Relaxed structures from a DFT study of an O vacancy in amorphous In-Ga oxide (In:Ga = 1:1)

They can include metastable forms and reference structures, such as a clean host or a free molecule. Learned potentials proposed many of the starting structures, and made any amorphous part.

A periodic cell (Ga36In36O107), relaxed in r2SCAN:
179
Lattice="13.1634 0 0 0 13.1634 0 0 0 13.1634" pbc="T T T"
In 8.588 6.68 0.089
O 11.765 3.137 0.432
O 11.786 10.702 0.376
In 0.695 10.121 0.48
Ga 8.529 12.196 0.512
Ga 2.103 0.453 0.629
O 2.6 9.208 0.7
O 6.692 12.627 0.763
O 10.297 5.483 0.948
O 10.32 8.093 0.867
O 10.172 0.083 1.059
O 1.483 12.016 1.118
O 3.86 0.746 1.214
O 1.148 1.899 1.286
O 6.118 2.685 1.286
O 9.275 2.817 1.411
Ga 5.273 5.422 1.571
In 2.677 7.362 1.721
Ga 5.907 8.555 1.682
In 4.856 12.021 1.69
Ga 4.394 2.399 1.825
O 3.856 4.215 1.814
O 7.592 7.725 1.844
O 9.077 11.117 1.909
Ga 10.803 3.807 1.982
O 4.746 7.15 2.008
Ga 11.107 6.748 2.147
In 11.233 11.561 2.264
In 9.076 9.193 2.442
O 5.622 10.182 2.511
Ga 9.742 1.068 2.554
O 6.763 5.192 2.623
O 1.736 5.719 2.611
O 0.313 10.179 2.644
In 7.628 3.251 2.776
O 7.97 1.154 2.913
O 11.799 5.106 2.926
O 12.771 12.764 2.917
Ga 1.243 11.838 3.023
In 0.117 1.601 3.107
O 11.151 2.243 3.132
O 3.187 11.509 3.123
Ga 2.61 4.136 3.239
O 12.599 7.488 3.279
Ga 8.065 6.309 3.415
O 9.742 7.342 3.383
O 3.82 2.296 3.567
Ga 0.218 5.711 3.621
O 2.421 8.365 3.597
O 0.942 3.469 3.774
O 9.102 4.717 3.769
O 10.681 10.059 3.813
O 5.504 12.642 3.84
O 10.23 12.936 3.945
Ga 0.635 8.919 3.955
O 7.685 9.519 4.078
Ga 3.22 9.974 4.134
Ga 6.293 10.817 4.218
O 1.705 0.24 4.269
In 3.732 0.316 4.612
O 6.544 2.792 4.577
In 7.154 0.651 4.724
O 3.561 4.622 4.739
In 10.983 8.254 4.971
O 1.595 10.397 4.998
Ga 4.807 3.278 5.079
O 7.48 7.017 5.078
O 4.769 9.948 5.148
In 10.81 1.415 5.22
In 9.582 11.357 5.2
O 12.809 1.517 5.261
O 7.553 11.806 5.267
O 0.779 5.587 5.422
Ga 9.926 4.928 5.469
O 8.888 1.78 5.688
O 12.949 8.568 5.71
Ga 7.995 8.715 5.685
In 0.302 3.471 5.857
O 11.023 6.386 5.92
O 4.441 1.733 6.027
O 11.159 3.578 5.976
Ga 1.054 0.407 6.066
O 4.749 6.927 6.102
O 9.621 9.38 6.248
In 2.969 5.798 6.325
Ga 6.668 5.98 6.404
O 5.658 4.389 6.5
O 8.382 4.938 6.514
Ga 4.966 8.661 6.49
O 13.04 12.299 6.626
In 7.411 3.114 6.737
O 6.963 0.953 6.841
In 0.439 10.307 6.754
O 2.856 12.799 6.821
O 1.497 2.059 6.9
O 10.132 12.796 6.885
In 12.9 6.585 7.023
O 6.738 9.087 6.957
Ga 8.852 0.852 7.504
O 1.779 6.929 7.658
In 3.36 1.626 7.763
O 13.088 4.398 7.832
O 3.156 4.327 7.872
O 4.141 9.247 8.019
O 5.553 11.575 8.036
In 11.178 3.434 8.129
O 9.226 2.58 8.196
O 6.485 6.431 8.191
In 3.376 11.24 8.178
Ga 6.244 0.078 8.27
O 12.004 10.324 8.263
In 11.792 12.556 8.29
O 1.548 10.247 8.492
Ga 6.686 10.189 8.47
O 11.771 1.527 8.721
In 5.079 4.918 8.688
O 6.721 3.375 8.826
O 12.287 7.482 8.793
O 5.032 1.19 9.011
O 9.464 7.82 8.986
O 7.894 0.352 9.081
In 10.174 9.779 9.064
O 8.306 10.625 9.12
In 1.399 3.693 9.178
O 10.362 4.974 9.263
Ga 2.173 6.709 9.43
O 2.429 1.948 9.597
Ga 10.824 6.72 9.585
O 4.04 6.703 9.733
Ga 4.462 8.485 9.702
In 7.645 7.228 9.766
O 6.28 8.911 9.825
In 0.147 9.345 9.824
O 0.241 12.916 9.75
In 8.604 3.73 9.88
O 10.521 11.916 9.941
O 3.31 12.203 10.061
Ga 5.787 2.452 10.196
Ga 12.6 1.323 10.377
O 4.516 3.784 10.415
O 1.88 5.227 10.473
O 7.499 5.362 10.597
O 1.255 7.789 10.612
In 8.494 12.286 10.581
O 0.072 2.962 10.825
Ga 1.61 12.265 10.775
O 3.652 9.538 10.88
O 11.397 9.466 10.945
O 6.337 11.632 10.877
Ga 3.161 1.863 11.267
Ga 4.709 12.326 11.31
O 9.959 3.323 11.434
O 10.874 6.767 11.474
O 0.636 10.848 11.488
O 4.911 1.082 11.6
O 7.022 2.921 11.587
O 8.127 8.034 11.71
In 11.668 11.615 11.692
O 11.727 0.573 11.824
In 7.053 9.799 11.764
In 3.566 5.024 11.851
O 2.006 0.52 11.952
O 8.506 0.542 12.247
In 11.185 4.803 12.212
Ga 0.924 6.802 12.179
O 8.749 10.985 12.243
Ga 7.077 4.735 12.301
O 2.732 3.174 12.48
Ga 11.329 8.376 12.468
O 0.008 5.269 12.632
Ga 3.865 9.688 12.647
In 10.244 1.733 12.779
In 0.648 3.263 12.89
O 5.394 5.296 12.889
O 2.58 6.506 12.948
O 4.114 11.532 12.879
In 6.667 1.331 12.985
O 13.085 8.14 13.059
O 5.592 9.063 13.088

A periodic cell (Ga36In36O107), relaxed in HSE06:
179
Lattice="13.1634 0 0 0 13.1634 0 0 0 13.1634" pbc="T T T"
In 8.55 6.685 0.098
O 11.747 3.142 0.414
O 11.817 10.76 0.395
In 0.687 10.116 0.491
Ga 8.51 12.205 0.515
Ga 2.094 0.461 0.623
O 2.581 9.189 0.668
O 6.685 12.665 0.786
O 10.283 5.49 0.946
O 10.323 8.09 0.858
O 10.144 0.103 1.055
O 1.502 12.012 1.102
O 3.841 0.756 1.234
O 1.111 1.892 1.256
O 6.123 2.673 1.304
O 9.274 2.827 1.428
Ga 5.276 5.424 1.57
In 2.683 7.363 1.715
Ga 5.908 8.569 1.675
In 4.848 12.036 1.689
O 3.868 4.212 1.848
O 7.593 7.745 1.838
Ga 4.406 2.397 1.853
O 9.091 11.117 1.889
Ga 10.806 3.816 1.968
O 4.75 7.157 1.987
Ga 11.093 6.756 2.143
In 11.224 11.591 2.263
In 9.075 9.206 2.443
Ga 9.74 1.09 2.547
O 5.62 10.203 2.49
O 6.773 5.2 2.616
O 1.743 5.736 2.637
O 0.341 10.19 2.661
In 7.624 3.262 2.792
O 11.815 5.119 2.892
O 12.786 12.779 2.885
O 7.985 1.187 2.955
Ga 1.254 11.849 2.993
In 0.12 1.606 3.099
O 11.163 2.254 3.12
O 3.183 11.502 3.123
Ga 2.614 4.159 3.261
O 12.592 7.504 3.279
Ga 8.066 6.314 3.426
O 9.736 7.358 3.376
O 3.844 2.289 3.591
Ga 0.208 5.747 3.621
O 2.421 8.375 3.573
O 0.97 3.439 3.779
O 9.1 4.732 3.782
O 10.676 10.079 3.799
O 5.492 12.649 3.855
O 10.248 12.955 3.94
Ga 0.645 8.93 3.97
O 7.652 9.5 4.051
Ga 3.217 9.974 4.138
Ga 6.288 10.82 4.198
O 1.711 0.214 4.283
In 3.731 0.332 4.611
O 6.546 2.793 4.599
In 7.151 0.652 4.733
O 3.554 4.609 4.774
In 10.978 8.268 4.961
O 1.621 10.346 5.05
Ga 4.807 3.269 5.111
O 7.487 7.01 5.091
O 4.778 9.934 5.127
In 10.81 1.452 5.19
In 9.6 11.376 5.196
O 7.574 11.807 5.214
O 12.804 1.513 5.258
O 0.758 5.573 5.414
Ga 9.927 4.936 5.478
O 8.903 1.763 5.711
O 12.928 8.582 5.706
Ga 7.983 8.726 5.663
In 0.328 3.455 5.851
O 11.022 6.398 5.904
O 4.428 1.72 6.046
O 11.162 3.584 5.974
Ga 1.04 0.391 6.063
O 4.751 6.934 6.12
O 9.61 9.386 6.195
In 2.977 5.815 6.335
Ga 6.686 5.972 6.421
O 5.671 4.387 6.515
O 8.383 4.923 6.516
Ga 4.974 8.67 6.486
O 13.047 12.28 6.65
O 6.973 0.948 6.845
In 7.418 3.105 6.752
In 0.437 10.291 6.775
O 1.515 2.034 6.881
O 2.856 12.771 6.85
O 10.129 12.763 6.897
In 12.893 6.574 7.009
O 6.743 9.1 6.951
Ga 8.868 0.841 7.503
O 1.759 6.926 7.644
In 3.352 1.548 7.773
O 13.102 4.356 7.82
O 3.154 4.383 7.884
O 4.145 9.257 8.01
In 11.188 3.41 8.114
O 5.565 11.574 8.053
O 9.231 2.57 8.202
O 6.499 6.422 8.203
In 3.376 11.223 8.192
Ga 6.258 0.076 8.278
O 11.997 10.309 8.291
In 11.783 12.534 8.297
O 1.544 10.233 8.503
Ga 6.702 10.189 8.472
O 11.752 1.503 8.719
In 5.075 4.931 8.682
O 6.735 3.382 8.832
O 12.286 7.455 8.775
O 5.052 1.194 9.014
O 9.47 7.823 9.011
O 7.916 0.318 9.068
In 10.184 9.774 9.132
O 8.315 10.605 9.148
In 1.42 3.7 9.172
O 10.372 4.954 9.229
Ga 2.169 6.705 9.414
O 2.462 1.972 9.588
Ga 10.826 6.697 9.563
O 4.028 6.725 9.702
Ga 4.465 8.494 9.693
In 7.651 7.23 9.775
O 6.283 8.905 9.815
In 0.15 9.34 9.835
O 0.23 12.91 9.759
In 8.62 3.741 9.866
O 10.527 11.901 9.972
O 3.305 12.197 10.062
Ga 5.782 2.475 10.19
Ga 12.584 1.315 10.369
O 4.535 3.822 10.411
O 1.89 5.228 10.465
O 7.538 5.366 10.6
O 1.238 7.771 10.6
In 8.493 12.282 10.59
O 0.097 2.934 10.806
Ga 1.604 12.258 10.772
O 3.663 9.537 10.88
O 6.331 11.631 10.883
O 11.409 9.459 10.968
Ga 3.154 1.851 11.27
Ga 4.707 12.328 11.309
O 9.946 3.335 11.438
O 10.881 6.746 11.45
O 0.632 10.846 11.487
O 4.9 1.083 11.601
O 7.002 2.927 11.595
O 8.109 8.037 11.714
In 11.691 11.626 11.703
O 11.706 0.581 11.816
In 7.04 9.798 11.756
O 2.01 0.509 11.946
In 3.551 5.012 11.857
O 8.49 0.551 12.242
In 11.16 4.81 12.229
Ga 0.918 6.792 12.173
Ga 7.062 4.74 12.287
O 8.706 10.995 12.251
O 2.713 3.17 12.463
Ga 11.327 8.329 12.453
O 13.157 5.254 12.596
Ga 3.863 9.696 12.645
In 10.228 1.738 12.768
In 0.628 3.258 12.863
O 5.376 5.278 12.891
O 4.126 11.535 12.883
In 6.657 1.343 12.98
O 2.558 6.479 12.96
O 13.079 8.133 13.052
O 5.588 9.075 13.084

A periodic cell (Ga36In36O107), relaxed in r2SCAN:
179
Lattice="13.1634 0 0 0 13.1634 0 0 0 13.1634" pbc="T T T"
In 8.499 6.741 0.054
O 11.825 10.723 0.338
O 6.837 5.435 0.431
O 11.736 3.193 0.45
In 0.732 10.126 0.466
Ga 8.525 12.216 0.521
Ga 2.126 0.5 0.569
O 2.632 9.205 0.692
O 6.692 12.658 0.739
O 10.066 5.536 0.881
O 10.41 8.156 0.894
O 10.167 0.099 1.055
O 1.53 12.045 1.064
O 3.876 0.793 1.189
O 1.147 1.926 1.243
O 6.161 2.667 1.288
O 9.25 2.82 1.425
Ga 5.944 8.623 1.62
In 2.751 7.335 1.685
O 7.622 7.851 1.709
In 4.851 12.052 1.653
Ga 4.416 2.47 1.757
O 4.055 4.352 1.762
Ga 5.551 5.502 1.777
O 9.091 11.141 1.917
Ga 10.739 3.817 2.011
O 4.828 7.189 1.98
Ga 11.087 6.786 2.069
In 11.253 11.551 2.231
In 9.066 9.207 2.442
O 5.672 10.242 2.461
Ga 9.761 1.06 2.571
O 1.782 5.701 2.559
O 0.344 10.199 2.633
O 11.851 5.164 2.689
In 7.627 3.23 2.792
O 12.782 12.792 2.836
O 7.998 1.14 2.944
Ga 1.262 11.872 2.952
In 0.112 1.639 3.058
O 11.148 2.264 3.139
O 6.77 5.191 3.118
O 3.199 11.505 3.094
Ga 2.678 4.148 3.198
O 12.614 7.486 3.281
O 9.74 7.323 3.37
O 3.768 2.403 3.484
Ga 0.242 5.685 3.552
Ga 8.222 6.2 3.639
O 2.45 8.351 3.56
O 0.942 3.524 3.734
O 9.288 4.624 3.797
O 10.687 10.047 3.788
O 5.505 12.661 3.834
Ga 0.66 8.908 3.932
O 10.273 12.936 3.953
O 7.668 9.476 4.086
Ga 3.229 9.971 4.107
O 1.714 0.245 4.206
Ga 6.312 10.817 4.186
In 3.732 0.347 4.563
O 6.538 2.753 4.587
In 7.158 0.642 4.736
O 3.61 4.689 4.7
In 11.009 8.241 4.943
O 1.628 10.351 5.008
Ga 4.827 3.324 5.071
O 4.797 9.922 5.101
In 10.827 1.406 5.239
O 12.824 1.518 5.197
O 7.612 7.01 5.222
In 9.618 11.364 5.193
O 7.577 11.791 5.24
O 0.766 5.591 5.383
Ga 9.985 4.865 5.548
O 8.912 1.788 5.732
O 12.953 8.563 5.701
Ga 8.036 8.749 5.719
In 0.316 3.474 5.846
O 11.032 6.372 5.913
Ga 1.044 0.395 5.999
O 4.394 1.77 5.971
O 11.201 3.533 6.043
O 4.82 6.903 6.174
O 9.67 9.408 6.245
In 2.954 5.842 6.275
O 5.677 4.373 6.524
O 8.403 4.889 6.513
Ga 6.7 5.978 6.486
Ga 4.996 8.667 6.465
O 13.041 12.296 6.599
In 0.437 10.298 6.736
O 6.963 0.95 6.836
O 1.498 2.037 6.826
In 7.416 3.096 6.781
O 2.864 12.775 6.759
O 10.144 12.804 6.891
In 12.899 6.583 7.009
O 6.763 9.046 6.99
Ga 8.874 0.866 7.529
O 1.766 6.946 7.624
In 3.327 1.575 7.723
O 3.087 4.334 7.785
O 13.085 4.402 7.838
O 4.129 9.231 7.974
O 5.571 11.502 7.97
In 3.379 11.22 8.126
In 11.178 3.429 8.209
Ga 6.264 13.152 8.214
O 9.215 2.578 8.28
O 6.551 6.279 8.316
O 12.01 10.328 8.257
In 11.804 12.549 8.283
O 1.548 10.249 8.469
Ga 6.705 10.15 8.496
In 4.977 4.848 8.637
O 11.813 1.518 8.72
O 12.273 7.486 8.776
O 5.019 1.086 8.911
O 6.718 3.426 8.881
O 9.45 7.817 9.005
O 7.88 0.324 9.066
In 10.192 9.772 9.071
In 1.404 3.679 9.162
O 8.316 10.601 9.154
O 10.325 4.987 9.295
Ga 2.165 6.677 9.393
O 2.286 1.831 9.518
O 4.035 6.684 9.592
Ga 10.827 6.728 9.596
Ga 4.451 8.463 9.653
In 7.663 7.187 9.83
O 6.273 8.866 9.828
In 0.176 9.342 9.812
O 0.185 12.847 9.812
O 10.527 11.926 9.942
In 8.568 3.742 9.998
O 3.321 12.169 10.01
Ga 5.756 2.324 10.096
O 4.306 3.475 10.211
Ga 12.633 1.323 10.385
O 1.946 5.197 10.46
O 1.25 7.752 10.574
In 8.513 12.294 10.585
O 0.071 2.978 10.818
O 3.617 9.49 10.836
O 6.328 11.629 10.81
Ga 1.645 12.264 10.761
O 11.431 9.484 10.931
O 7.753 5.449 11.015
Ga 3.164 1.942 11.15
Ga 4.705 12.333 11.265
O 9.999 3.299 11.434
O 4.912 1.057 11.54
O 6.887 2.94 11.512
O 10.871 6.802 11.485
O 0.704 10.824 11.483
In 11.754 11.647 11.647
O 8.134 8.082 11.721
In 7.033 9.834 11.746
O 11.759 0.597 11.845
In 3.667 5.016 11.834
O 2.052 0.544 11.895
Ga 6.279 4.747 11.975
O 8.511 0.581 12.222
In 11.141 4.835 12.233
Ga 0.95 6.802 12.166
O 8.716 11.005 12.255
O 2.735 3.186 12.46
Ga 11.37 8.411 12.466
O 13.144 5.298 12.604
Ga 3.848 9.692 12.596
In 10.267 1.74 12.794
O 4.123 11.533 12.836
In 6.665 1.351 12.936
In 0.643 3.312 12.872
O 2.602 6.492 12.922
O 13.126 8.155 13.037
O 5.569 9.066 13.025

A periodic cell (Ga36In36O107), relaxed in HSE06:
179
Lattice="13.1634 0 0 0 13.1634 0 0 0 13.1634" pbc="T T T"
In 8.475 6.764 0.068
O 11.721 3.199 0.44
O 6.818 5.468 0.405
O 11.856 10.78 0.353
In 0.727 10.126 0.474
Ga 8.509 12.225 0.524
Ga 2.119 0.512 0.564
O 2.616 9.191 0.661
O 6.685 12.692 0.757
O 10.044 5.562 0.871
O 10.432 8.167 0.892
O 10.144 0.124 1.052
O 1.541 12.049 1.054
O 3.862 0.809 1.205
O 1.111 1.92 1.221
O 6.17 2.658 1.295
O 9.256 2.836 1.454
O 7.623 7.938 1.638
Ga 5.933 8.656 1.6
In 4.839 12.07 1.645
In 2.758 7.339 1.683
Ga 4.433 2.475 1.782
O 4.076 4.355 1.799
Ga 5.561 5.521 1.773
O 9.111 11.152 1.901
Ga 10.758 3.809 2.014
O 4.835 7.207 1.967
Ga 11.069 6.795 2.067
In 11.25 11.573 2.228
In 9.061 9.227 2.441
O 5.66 10.272 2.442
Ga 9.765 1.073 2.573
O 1.793 5.715 2.59
O 0.364 10.205 2.641
O 11.857 5.178 2.66
In 7.625 3.228 2.8
O 12.792 12.799 2.822
Ga 1.269 11.877 2.931
O 8.015 1.163 2.982
In 0.123 1.636 3.062
O 11.166 2.264 3.137
O 6.817 5.203 3.08
O 3.193 11.506 3.092
Ga 2.684 4.16 3.223
O 12.606 7.492 3.289
O 9.721 7.332 3.361
O 3.776 2.404 3.5
O 2.446 8.366 3.537
Ga 0.235 5.705 3.552
O 0.959 3.504 3.738
Ga 8.254 6.168 3.693
O 9.311 4.617 3.838
O 10.681 10.058 3.771
O 5.49 12.675 3.849
Ga 0.663 8.915 3.94
O 10.288 12.947 3.953
O 7.631 9.46 4.06
Ga 3.221 9.977 4.108
O 1.717 0.228 4.221
Ga 6.3 10.822 4.168
In 3.726 0.368 4.555
O 6.535 2.757 4.596
In 7.15 0.644 4.743
O 3.603 4.675 4.736
In 11.004 8.249 4.932
O 1.638 10.315 5.04
Ga 4.827 3.315 5.101
O 4.797 9.914 5.082
In 10.829 1.42 5.228
O 12.821 1.512 5.201
O 7.617 7.001 5.241
In 9.626 11.374 5.181
O 7.591 11.793 5.189
O 0.741 5.571 5.38
Ga 10 4.862 5.585
O 12.933 8.578 5.697
Ga 8.02 8.757 5.692
O 8.927 1.781 5.752
In 0.332 3.459 5.847
O 11.032 6.382 5.91
Ga 1.037 0.382 6.003
O 4.383 1.757 5.983
O 11.212 3.528 6.062
O 4.822 6.912 6.178
O 9.656 9.41 6.186
In 2.97 5.849 6.293
O 5.687 4.368 6.537
O 8.403 4.879 6.52
Ga 6.701 5.973 6.503
Ga 5.001 8.677 6.457
O 13.049 12.282 6.627
In 0.431 10.286 6.749
O 6.975 0.947 6.835
O 1.516 2.019 6.809
In 7.425 3.091 6.793
O 2.862 12.752 6.785
O 10.149 12.786 6.893
In 12.896 6.572 6.998
O 6.765 9.06 6.978
Ga 8.89 0.859 7.529
O 1.754 6.935 7.612
In 3.323 1.516 7.73
O 3.094 4.371 7.8
O 13.099 4.365 7.839
O 4.133 9.239 7.965
O 5.582 11.497 7.982
In 3.376 11.205 8.138
In 11.19 3.405 8.214
Ga 6.276 13.146 8.211
O 9.219 2.567 8.292
O 6.548 6.275 8.324
O 12.002 10.314 8.282
In 11.795 12.527 8.293
Ga 6.72 10.148 8.496
O 1.543 10.229 8.468
In 4.98 4.848 8.648
O 11.791 1.493 8.728
O 12.276 7.456 8.764
O 5.035 1.079 8.907
O 6.728 3.418 8.881
O 7.901 0.281 9.046
O 9.461 7.816 9.027
In 10.202 9.765 9.14
In 1.424 3.682 9.161
O 8.325 10.576 9.181
O 10.329 4.967 9.273
Ga 2.163 6.674 9.383
O 2.305 1.843 9.509
O 4.027 6.699 9.567
Ga 10.832 6.704 9.579
Ga 4.455 8.467 9.641
In 7.667 7.185 9.825
O 6.275 8.859 9.815
In 0.184 9.34 9.823
O 0.179 12.844 9.821
In 8.572 3.747 9.992
O 10.53 11.91 9.972
O 3.315 12.16 10.009
Ga 5.753 2.328 10.088
O 4.312 3.477 10.201
Ga 12.621 1.315 10.383
O 1.958 5.196 10.452
O 1.234 7.735 10.566
In 8.51 12.286 10.593
O 0.088 2.955 10.806
O 3.618 9.484 10.827
O 6.323 11.622 10.814
Ga 1.643 12.268 10.762
O 7.727 5.438 10.978
O 11.447 9.476 10.952
Ga 3.165 1.943 11.149
Ga 4.705 12.334 11.259
O 9.979 3.317 11.45
O 4.907 1.055 11.535
O 6.87 2.94 11.512
O 10.88 6.782 11.466
O 0.702 10.828 11.481
O 8.118 8.069 11.711
In 7.026 9.824 11.735
In 11.773 11.657 11.658
O 11.738 0.602 11.838
In 3.653 5.013 11.841
O 2.061 0.543 11.891
Ga 6.269 4.75 11.96
O 8.499 0.586 12.216
Ga 0.945 6.793 12.164
In 11.12 4.841 12.255
O 8.674 11.012 12.263
O 2.716 3.189 12.445
Ga 11.376 8.366 12.453
O 13.132 5.284 12.575
Ga 3.837 9.706 12.583
In 10.254 1.745 12.787
O 4.125 11.542 12.833
In 6.657 1.359 12.927
In 0.629 3.307 12.851
O 2.581 6.47 12.94
O 13.128 8.152 13.029
O 5.555 9.09 13.009
